Relaxed crystal structures

Na2Ti2OTe2 (I4/mmm), relaxed in r2SCAN+rVV10:
{"group": "I4/mmm", "cell": {"a": 4.249, "c": 15.834}, "sites": [["Na", "4e", 0, 0, 0.3278], ["Ti", "4c", 0, 0.5, 0], ["Te", "4e", 0, 0, 0.1266], ["O", "2b", 0, 0, 0.5]]}

CsCu3NiTe3 (Pmm2), relaxed in r2SCAN+rVV10:
{"group": "Pmm2", "cell": {"a": 4.27, "b": 4.314, "c": 10.426}, "sites": [["Cs", "1a", 0, 0, 0], ["Te", "1a", 0, 0, 0.4925], ["Te", "1d", 0.5, 0.5, 0.224], ["Te", "1d", 0.5, 0.5, 0.7797], ["Ni", "1b", 0, 0.5, 0.3602], ["Cu", "1c", 0.5, 0, 0.3526], ["Cu", "1b", 0, 0.5, 0.64], ["Cu", "1c", 0.5, 0, 0.6455]]}

CaY2Ge2Te2 (R-3m), relaxed in r2SCAN+rVV10:
{"group": "R-3m", "cell": {"a": 4.338, "c": 34.203}, "sites": [["Ca", "3a", 0, 0, 0], ["Y", "6c", 0, 0, 0.4457], ["Te", "6c", 0, 0, 0.2783], ["Ge", "6c", 0, 0, 0.1623]]}

NaY3Bi2Te2 (R-3m), relaxed in r2SCAN+rVV10:
{"group": "R-3m", "cell": {"a": 4.425, "c": 44.113}, "sites": [["Na", "3a", 0, 0, 0], ["Y", "3b", 0, 0, 0.5], ["Y", "6c", 0, 0, 0.2502], ["Te", "6c", 0, 0, 0.3775], ["Bi", "6c", 0, 0, 0.1252]]}

NaY3Bi2Te2 (R-3m), relaxed in PBEsol:
{"group": "R-3m", "cell": {"a": 4.376, "c": 44.161}, "sites": [["Na", "3a", 0, 0, 0], ["Y", "3b", 0, 0, 0.5], ["Y", "6c", 0, 0, 0.2498], ["Te", "6c", 0, 0, 0.3782], ["Bi", "6c", 0, 0, 0.1254]]}

CsSc3Bi2Te2 (R-3m), relaxed in r2SCAN+rVV10:
{"group": "R-3m", "cell": {"a": 4.259, "c": 47.278}, "sites": [["Cs", "3a", 0, 0, 0], ["Sc", "3b", 0, 0, 0.5], ["Sc", "6c", 0, 0, 0.2401], ["Te", "6c", 0, 0, 0.3928], ["Bi", "6c", 0, 0, 0.1303]]}

CsSc3Bi2Te2 (P3m1), relaxed in PBEsol:
{"group": "P3m1", "cell": {"a": 4.22, "c": 15.661}, "sites": [["Cs", "1a", 0, 0, 0], ["Te", "1b", "1/3", "2/3", 0.176], ["Sc", "1c", "2/3", "1/3", 0.2772], ["Bi", "1a", 0, 0, 0.3885], ["Sc", "1b", "1/3", "2/3", 0.4976], ["Bi", "1c", "2/3", "1/3", 0.6067], ["Sc", "1a", 0, 0, 0.718], ["Te", "1b", "1/3", "2/3", 0.8196]]}

KSc3Bi2Te2 (R-3m), relaxed in PBEsol:
{"group": "R-3m", "cell": {"a": 4.204, "c": 44.981}, "sites": [["K", "3a", 0, 0, 0], ["Sc", "3b", 0, 0, 0.5], ["Sc", "6c", 0, 0, 0.2438], ["Te", "6c", 0, 0, 0.3875], ["Bi", "6c", 0, 0, 0.1285]]}

RbSc3Bi2Te2 (R-3m), relaxed in PBEsol:
{"group": "R-3m", "cell": {"a": 4.209, "c": 46.252}, "sites": [["Rb", "3a", 0, 0, 0], ["Sc", "3b", 0, 0, 0.5], ["Sc", "6c", 0, 0, 0.0919], ["Te", "6c", 0, 0, 0.3906], ["Bi", "6c", 0, 0, 0.2037]]}

NaSc3Bi2Te2 (R-3m), relaxed in r2SCAN+rVV10:
{"group": "R-3m", "cell": {"a": 4.202, "c": 43.452}, "sites": [["Na", "3a", 0, 0, 0], ["Sc", "3b", 0, 0, 0.5], ["Sc", "6c", 0, 0, 0.0858], ["Te", "6c", 0, 0, 0.3813], ["Bi", "6c", 0, 0, 0.2068]]}
